Relaxed point defects in MgTiO3 (R-3)

Each is one defect in a periodic cell, named by the atoms that it adds and removes. Nearby atoms may have rearranged, and its site needn't be the most stable one. Unless it was free, the lattice is the bulk crystal's, which may come from another functional.

One interstitial H atom (HMg16O48Ti16, charge +1), loosely relaxed in r2SCAN:
81
Lattice="-5.0538 -8.7534 0 -10.1075 0 0 -5.0538 -2.9178 -9.2534" pbc="T T T"
Ti -15.154 -8.728 -8.951
Ti -12.629 -4.394 -8.954
Ti -10.11 -8.75 -8.929
Ti -7.564 -4.367 -8.942
O -14.124 -10.073 -8.14
O -9.1 -10.124 -8.127
O -16.827 -8.937 -8.12
O -11.768 -8.906 -8.115
O -14.465 -7.2 -8.13
O -9.388 -7.209 -8.146
O -11.647 -5.761 -8.138
O -6.59 -5.747 -8.138
O -14.309 -4.543 -8.133
O -9.251 -4.537 -8.144
O -6.878 -2.829 -8.129
O -11.897 -2.91 -8.031
Mg -9.969 -2.842 -7.292
Mg -12.644 -7.285 -7.22
Mg -7.568 -7.297 -7.235
Mg -5.041 -2.916 -7.235
Mg -10.086 -5.875 -6.679
Mg -17.678 -10.204 -6.623
Mg -12.601 -10.188 -6.634
Mg -15.176 -5.82 -6.647
H -11.596 -3.891 -6.632
O -11.041 -4.231 -5.867
O -15.84 -10.293 -5.723
O -10.793 -10.288 -5.716
O -13.47 -8.579 -5.719
O -8.418 -8.576 -5.735
O -16.147 -7.37 -5.732
O -11.093 -7.372 -5.725
O -13.362 -5.912 -5.708
O -8.282 -5.913 -5.744
O -5.911 -4.194 -5.728
O -13.614 -3.013 -5.718
O -8.582 -2.988 -5.744
Ti -15.16 -8.722 -4.924
Ti -10.082 -8.718 -4.916
Ti -7.605 -4.38 -4.939
Ti -12.805 -4.404 -4.783
Ti -12.625 -7.313 -4.303
Ti -7.572 -7.283 -4.308
Ti -10.107 -2.853 -4.308
Ti -5.122 -2.855 -4.325
O -9.155 -4.291 -3.559
O -11.643 -8.663 -3.493
O -6.589 -8.657 -3.508
O -14.315 -7.466 -3.498
O -9.263 -7.458 -3.51
O -11.94 -5.745 -3.503
O -6.89 -5.74 -3.51
O -4.102 -4.287 -3.489
O -11.791 -3.09 -3.519
O -6.763 -3.064 -3.5
O -9.411 -1.375 -3.481
O -4.36 -1.369 -3.503
Mg -10.104 -5.828 -2.602
Mg -5.067 -5.844 -2.581
Mg -2.524 -1.452 -2.601
Mg -7.577 -1.441 -2.578
Mg -15.154 -8.744 -1.99
Mg -10.103 -8.747 -1.999
Mg -12.612 -4.369 -1.958
Mg -7.577 -4.367 -2.016
O -13.315 -8.829 -1.076
O -8.268 -8.819 -1.106
O -10.941 -7.131 -1.086
O -5.881 -7.118 -1.096
O -13.595 -5.927 -1.108
O -8.558 -5.909 -1.12
O -10.789 -4.455 -1.101
O -5.74 -4.459 -1.106
O -8.421 -2.747 -1.112
O -3.362 -2.742 -1.12
O -11.089 -1.54 -1.107
O -6.034 -1.542 -1.102
Ti -12.631 -7.273 -0.284
Ti -7.577 -7.28 -0.308
Ti -10.099 -2.904 -0.296
Ti -5.037 -2.916 -0.311

One interstitial H atom (HMg16O48Ti16, atomic moments summing to 0.9 μB), loosely relaxed in r2SCAN:
81
Lattice="-5.0538 -8.7534 0 -10.1075 0 0 -5.0538 -2.9178 -9.2534" pbc="T T T"
Ti -15.155 -8.726 -8.953
Ti -12.63 -4.391 -8.966
Ti -10.104 -8.746 -8.926
Ti -7.567 -4.365 -8.941
O -14.131 -10.077 -8.142
O -9.098 -10.123 -8.132
O -16.825 -8.927 -8.121
O -11.776 -8.902 -8.124
O -14.458 -7.198 -8.137
O -9.387 -7.206 -8.138
O -11.643 -5.754 -8.139
O -6.587 -5.746 -8.139
O -14.31 -4.539 -8.146
O -9.252 -4.535 -8.14
O -11.896 -2.897 -8.061
O -6.876 -2.825 -8.132
Mg -9.98 -2.844 -7.284
Mg -12.639 -7.279 -7.206
Mg -7.568 -7.287 -7.219
Mg -5.037 -2.903 -7.223
Mg -10.079 -5.87 -6.656
Mg -17.68 -10.187 -6.621
Mg -12.614 -10.188 -6.634
Mg -15.169 -5.824 -6.648
H -11.613 -3.9 -6.602
O -11.03 -4.227 -5.865
O -13.625 -2.951 -5.761
O -8.588 -2.989 -5.755
O -15.845 -10.287 -5.728
O -10.821 -10.259 -5.74
O -13.478 -8.587 -5.726
O -8.423 -8.564 -5.739
O -16.144 -7.371 -5.741
O -11.096 -7.365 -5.721
O -13.378 -5.93 -5.706
O -8.275 -5.905 -5.733
O -5.892 -4.204 -5.743
Ti -10.101 -8.76 -4.919
Ti -15.159 -8.715 -4.919
Ti -7.574 -4.346 -4.919
Ti -12.844 -4.391 -4.769
Ti -5.021 -2.915 -4.356
Ti -12.617 -7.29 -4.307
Ti -7.593 -7.278 -4.312
Ti -10.122 -2.863 -4.315
O -9.168 -4.294 -3.558
O -11.641 -8.669 -3.498
O -6.594 -8.654 -3.509
O -14.319 -7.477 -3.493
O -9.262 -7.447 -3.497
O -11.934 -5.771 -3.478
O -6.884 -5.751 -3.503
O -11.791 -3.079 -3.508
O -6.781 -3.092 -3.532
O -9.413 -1.384 -3.486
O -4.34 -1.358 -3.511
O -4.089 -4.306 -3.369
Mg -5.066 -5.855 -2.573
Mg -10.107 -5.828 -2.605
Mg -7.561 -1.466 -2.617
Mg -2.527 -1.45 -2.608
Mg -10.099 -8.752 -2.021
Mg -15.15 -8.749 -2.005
Mg -12.628 -4.376 -1.966
Mg -7.57 -4.365 -2.038
O -13.311 -8.834 -1.088
O -8.273 -8.817 -1.099
O -10.935 -7.134 -1.081
O -5.88 -7.127 -1.094
O -13.6 -5.934 -1.087
O -8.555 -5.903 -1.118
O -10.798 -4.455 -1.099
O -5.748 -4.463 -1.087
O -8.421 -2.751 -1.118
O -3.356 -2.737 -1.101
O -11.086 -1.536 -1.107
O -6.033 -1.545 -1.11
Ti -12.628 -7.285 -0.281
Ti -7.573 -7.276 -0.306
Ti -10.099 -2.903 -0.301
Ti -5.041 -2.917 -0.31

One interstitial H atom (HMg38O114Ti38, charge -1), relaxed in r2SCAN:
191
Lattice="7.5806 10.2123 4.6267 12.6344 -1.4589 -4.6267 -5.0538 11.6711 -4.6267" pbc="T T T"
O 8.416 8.585 -8.14
O 5.751 10.296 -8.145
O 8.559 11.765 -8.134
Mg 7.582 10.208 -7.237
Mg 7.586 7.299 -6.651
Mg 5.069 11.683 -6.649
Mg 10.107 11.672 -6.648
O 11.658 5.757 -5.751
O 11.791 8.91 -5.751
O 9.424 15.954 -5.756
O 9.269 4.544 -5.739
O 6.605 5.753 -5.741
O 4.373 7.212 -5.741
O 9.418 7.214 -5.743
O 1.803 8.91 -5.717
O 6.744 8.92 -5.737
O 4.104 10.149 -5.733
O 9.129 10.122 -5.739
O 1.835 11.597 -5.743
O 6.894 11.588 -5.742
O 11.935 11.584 -5.739
O 4.21 13.298 -5.744
O 9.265 13.292 -5.742
O 6.6 14.501 -5.741
O 11.657 14.495 -5.746
Ti 7.587 4.379 -4.933
Ti 12.633 4.386 -4.934
Ti 5.057 8.762 -4.934
Ti 10.116 8.75 -4.933
Ti 2.533 13.126 -4.931
Ti 7.585 13.13 -4.934
Ti 12.632 13.123 -4.933
Ti 10.087 17.514 -4.948
Ti 12.637 1.466 -4.32
Ti 5.056 5.839 -4.321
Ti 10.114 5.842 -4.321
Ti -2.508 10.205 -4.306
Ti 2.511 10.199 -4.306
Ti 7.586 10.207 -4.319
Ti 12.636 10.203 -4.321
Ti 5.048 14.594 -4.322
Ti 10.116 14.591 -4.321
Ti 12.633 18.959 -4.322
O 0.72 7.381 -3.556
O -1.549 8.816 -3.556
O 0.829 10.063 -3.557
O 8.575 0.1 -3.512
O 10.956 1.303 -3.512
O 8.282 3.006 -3.516
O 13.334 3.006 -3.515
O 6.046 4.47 -3.511
O 11.096 4.468 -3.512
O 3.377 5.671 -3.512
O 8.433 5.673 -3.514
O 13.478 5.68 -3.504
O 5.756 7.375 -3.513
O 10.814 7.371 -3.503
O 3.53 8.844 -3.499
O 8.571 8.834 -3.514
O 13.611 8.832 -3.503
O 5.909 10.048 -3.507
O 10.956 10.04 -3.511
O 8.285 11.745 -3.512
O 13.331 11.743 -3.514
O -1.843 11.765 -3.498
O 3.227 11.76 -3.513
O 0.981 13.219 -3.511
O 6.041 13.214 -3.519
O 11.096 13.208 -3.516
O -1.684 14.428 -3.511
O 3.371 14.422 -3.509
O 8.433 14.408 -3.513
O 13.482 14.412 -3.51
O 5.746 16.123 -3.509
O 10.841 16.109 -3.521
O 15.857 16.123 -3.512
O 8.616 17.482 -3.539
O 13.62 17.591 -3.509
O 10.96 18.798 -3.51
Mg 5.052 2.936 -2.604
Mg 10.107 2.924 -2.602
Mg 15.162 2.918 -2.606
Mg -2.523 7.291 -2.618
Mg 2.528 7.3 -2.618
Mg 7.58 7.294 -2.605
Mg -0.005 11.669 -2.618
Mg 5.049 11.672 -2.61
Mg 10.113 11.668 -2.602
Mg 15.161 11.671 -2.605
Mg 2.512 16.037 -2.603
Mg 7.572 16.014 -2.591
Mg 12.651 16.04 -2.604
Mg 10.142 20.434 -2.591
Mg 12.634 7.294 -2.527
H 7.581 18.966 -2.314
Mg 0 8.754 -2.1
Mg 5.063 0.035 -2.036
Mg 2.521 4.38 -2.025
Mg 7.586 4.376 -2.016
Mg 12.639 4.38 -2.01
Mg 10.107 8.748 -2.009
Mg 5.054 8.754 -2.022
Mg 15.157 8.757 -2.01
Mg 2.528 13.124 -2.024
Mg 7.583 13.113 -2.023
Mg 12.631 13.127 -2.016
Mg 17.688 13.13 -2.021
Mg -0.002 17.511 -2.016
Mg 5.02 17.497 -2.036
Mg 10.133 17.482 -2.037
O 4.202 1.641 -1.114
O 1.539 2.84 -1.111
O 6.594 2.835 -1.108
O -0.696 4.304 -1.113
O 4.35 4.304 -1.114
O 9.408 4.288 -1.113
O 1.678 6.008 -1.117
O 6.725 6 -1.12
O 11.805 5.985 -1.071
O 16.852 6.004 -1.114
O 4.064 7.214 -1.113
O 9.104 7.204 -1.128
O 14.183 7.232 -1.072
O 1.82 8.677 -1.124
O 6.878 8.673 -1.115
O 11.915 8.667 -1.07
O 16.992 8.679 -1.115
O 4.202 10.376 -1.112
O 9.258 10.377 -1.115
O 14.321 10.397 -1.128
O 1.539 11.579 -1.116
O 6.588 11.579 -1.115
O 11.644 11.593 -1.113
O 16.706 11.591 -1.114
O 4.352 13.042 -1.11
O 9.411 13.047 -1.117
O 14.468 13.059 -1.119
O 1.679 14.745 -1.114
O 6.736 14.714 -1.107
O 11.792 14.756 -1.109
O 4.059 15.949 -1.113
O 9.125 15.956 -1.117
O 6.814 17.327 -1.089
O 1.829 17.423 -1.108
O 4.201 19.134 -1.117
O 6.545 20.449 -1.088
Ti 7.581 18.966 -0.518
Ti 2.518 1.457 -0.306
Ti 5.049 5.841 -0.307
Ti 10.124 5.849 -0.32
Ti 2.52 10.206 -0.306
Ti 7.578 10.209 -0.307
Ti 12.638 10.191 -0.32
Ti 17.687 10.217 -0.306
Ti 5.06 14.582 -0.306
Ti 10.1 14.587 -0.305
Ti 2.528 18.973 -0.305
Ti 5.05 2.919 0.307
Ti 2.518 7.298 0.305
Ti 7.578 7.286 0.307
Ti 5.047 11.67 0.307
Ti 10.115 11.673 0.305
Ti 15.155 11.678 0.307
Ti 2.528 16.044 0.307
Ti 7.577 16.069 0.32
Ti 12.634 7.295 0.517
O 5.741 4.461 1.116
O 3.505 5.926 1.112
O 8.53 5.899 1.107
O 5.89 7.129 1.111
O 10.832 7.139 1.09
O 3.217 8.834 1.116
O 8.261 8.836 1.114
O 13.402 8.934 1.089
O 6.029 10.296 1.115
O 11.09 10.305 1.117
O 3.365 11.503 1.113
O 8.423 11.504 1.109
O 13.478 11.547 1.107
O 5.747 13.201 1.12
O 10.805 13.213 1.118
O 3.509 14.67 1.115
O 8.572 14.667 1.113
O 5.894 15.863 1.128
Mg 5.049 8.75 2.024
Mg 10.082 8.778 2.037
Mg 7.584 13.133 2.016
Mg 7.564 10.22 2.604
O 6.594 8.669 3.509
O 9.374 10.152 3.52
O 6.733 11.848 3.511
